Relaxed surfaces of MgMo3Se4 (P-1)

Miller indices refer to the conventional cell with roughly a = 6.9 Å, b = 6.9 Å, c = 6.9 Å, alpha = 93.0°, beta = 94.4°, gamma = 96.2°. A slab's termination, or an adsorbate's site, needn't be the most stable one. Unless it was free, the lattice is the bulk crystal's, which may come from another functional.

A (100) slab (4 Mg, 12 Mo and 16 Se atoms), relaxed in RPBE:
32
Lattice="6.9528 0 0 -0.1705 7.1023 0 0 0 26.6994" pbc="T T F"
Se 2.97 5.67 7.222
Se 1.895 2.3 7.691
Mo 4.095 3.522 8.129
Se 6.284 4.9 8.257
Mg 0.967 7.029 8.298
Se 5.331 1.322 8.903
Mo 1.875 4.344 9.271
Mo 4.153 5.756 9.559
Mo 3.079 2.149 10.128
Mo 5.38 3.569 10.426
Se 1.9 6.588 10.78
Mg 6.463 0.827 11.292
Se 0.957 3.032 11.382
Mo 3.144 4.388 11.642
Se 5.37 5.627 11.952
Se 4.334 2.135 12.408
Se 2.449 4.967 14.291
Se 1.412 1.475 14.748
Mo 3.639 2.714 15.058
Se 5.826 4.07 15.317
Mg 0.32 6.275 15.407
Se 4.883 0.515 15.919
Mo 1.403 3.533 16.274
Mo 3.704 4.953 16.571
Mo 2.63 1.347 17.14
Mo 4.907 2.758 17.429
Se 1.451 5.781 17.797
Mg 5.816 0.073 18.401
Se 0.498 2.203 18.442
Mo 2.687 3.58 18.57
Se 4.887 4.803 19.008
Se 3.812 1.432 19.477

A (100) slab with H added as an adsorbate (1 H, 4 Mg, 12 Mo and 16 Se atoms), relaxed in RPBE with the first 22 atoms held:
33
Lattice="6.9528 0 0 -0.1705 7.1023 0 0 0 26.6994" pbc="T T F"
Se 2.97 5.67 5.972
Se 1.895 2.3 6.441
Mo 4.095 3.522 6.879
Se 6.284 4.9 7.007
Mg 0.967 7.029 7.048
Se 5.331 1.322 7.653
Mo 1.875 4.344 8.021
Mo 4.153 5.756 8.309
Mo 3.079 2.149 8.878
Mo 5.38 3.569 9.176
Se 1.9 6.588 9.53
Mg 6.463 0.827 10.042
Se 0.957 3.032 10.132
Mo 3.144 4.388 10.392
Se 5.37 5.627 10.702
Se 4.334 2.135 11.158
Se 2.449 4.967 13.041
Se 1.412 1.475 13.498
Mo 3.639 2.714 13.808
Se 5.826 4.07 14.067
Mg 0.32 6.275 14.157
Se 4.883 0.515 14.669
Mo 1.404 3.531 15.016
Mo 3.722 4.959 15.31
Mo 2.634 1.322 15.872
Mo 4.931 2.732 16.162
Se 1.451 5.765 16.539
Mg 5.904 0.063 17.17
Se 0.524 2.205 17.163
Mo 2.702 3.587 17.363
Se 4.926 4.79 17.698
Se 3.84 1.387 18.175
H 2.305 4.007 19.011

A (100) slab with H added as an adsorbate (1 H, 4 Mg, 12 Mo and 16 Se atoms), relaxed in RPBE with the first 22 atoms held:
33
Lattice="6.9528 0 0 -0.1705 7.1023 0 0 0 26.6994" pbc="T T F"
Se 2.97 5.67 5.972
Se 1.895 2.3 6.441
Mo 4.095 3.522 6.879
Se 6.284 4.9 7.007
Mg 0.967 7.029 7.048
Se 5.331 1.322 7.653
Mo 1.875 4.344 8.021
Mo 4.153 5.756 8.309
Mo 3.079 2.149 8.878
Mo 5.38 3.569 9.176
Se 1.9 6.588 9.53
Mg 6.463 0.827 10.042
Se 0.957 3.032 10.132
Mo 3.144 4.388 10.392
Se 5.37 5.627 10.702
Se 4.334 2.135 11.158
Se 2.449 4.967 13.041
Se 1.412 1.475 13.498
Mo 3.639 2.714 13.808
Se 5.826 4.07 14.067
Mg 0.32 6.275 14.157
Se 4.883 0.515 14.669
Mo 1.409 3.539 15.014
Mo 3.726 4.97 15.302
Mo 2.648 1.32 15.871
Mo 4.929 2.714 16.167
Se 1.491 5.761 16.525
Se 0.541 2.2 17.138
Mo 2.723 3.586 17.313
Se 4.909 4.87 17.604
Se 3.807 1.408 18.176
Mg 6.171 0.146 18.511
H -0.077 7.006 19.97

A (100) slab with H added as an adsorbate (1 H, 4 Mg, 12 Mo and 16 Se atoms, net moment 1 μB), relaxed in RPBE with the first 22 atoms held:
33
Lattice="6.9528 0 0 -0.1705 7.1023 0 0 0 26.6994" pbc="T T F"
Se 2.97 5.67 5.972
Se 1.895 2.3 6.441
Mo 4.095 3.522 6.879
Se 6.284 4.9 7.007
Mg 0.967 7.029 7.048
Se 5.331 1.322 7.653
Mo 1.875 4.344 8.021
Mo 4.153 5.756 8.309
Mo 3.079 2.149 8.878
Mo 5.38 3.569 9.176
Se 1.9 6.588 9.53
Mg 6.463 0.827 10.042
Se 0.957 3.032 10.132
Mo 3.144 4.388 10.392
Se 5.37 5.627 10.702
Se 4.334 2.135 11.158
Se 2.449 4.967 13.041
Se 1.412 1.475 13.498
Mo 3.639 2.714 13.808
Se 5.826 4.07 14.067
Mg 0.32 6.275 14.157
Se 4.883 0.515 14.669
Mo 1.406 3.533 15.019
Mo 3.709 4.961 15.31
Mo 2.608 1.335 15.868
Mo 4.914 2.76 16.172
Se 1.414 5.791 16.549
Mg 6.003 0.023 17.058
Se 0.492 2.221 17.192
Mo 2.673 3.611 17.336
H 3.012 0.435 17.664
Se 4.881 4.853 17.744
Se 3.918 1.564 18.327

A (100) slab with H added as an adsorbate (1 H, 4 Mg, 12 Mo and 16 Se atoms), relaxed in RPBE with the first 22 atoms held:
33
Lattice="6.9528 0 0 -0.1705 7.1023 0 0 0 26.6994" pbc="T T F"
Se 2.97 5.67 5.972
Se 1.895 2.3 6.441
Mo 4.095 3.522 6.879
Se 6.284 4.9 7.007
Mg 0.967 7.029 7.048
Se 5.331 1.322 7.653
Mo 1.875 4.344 8.021
Mo 4.153 5.756 8.309
Mo 3.079 2.149 8.878
Mo 5.38 3.569 9.176
Se 1.9 6.588 9.53
Mg 6.463 0.827 10.042
Se 0.957 3.032 10.132
Mo 3.144 4.388 10.392
Se 5.37 5.627 10.702
Se 4.334 2.135 11.158
Se 2.449 4.967 13.041
Se 1.412 1.475 13.498
Mo 3.639 2.714 13.808
Se 5.826 4.07 14.067
Mg 0.32 6.275 14.157
Se 4.883 0.515 14.669
Mo 1.373 3.494 15.028
Mo 3.672 4.98 15.382
Mo 2.658 1.239 15.895
Mo 4.886 2.73 16.192
H 3.238 6.626 16.362
Se 1.151 5.594 16.63
Se 0.473 2.101 17.152
Mg 5.573 7.089 17.156
Mo 2.618 3.519 17.337
Se 4.816 4.724 17.809
Se 3.793 1.418 18.251
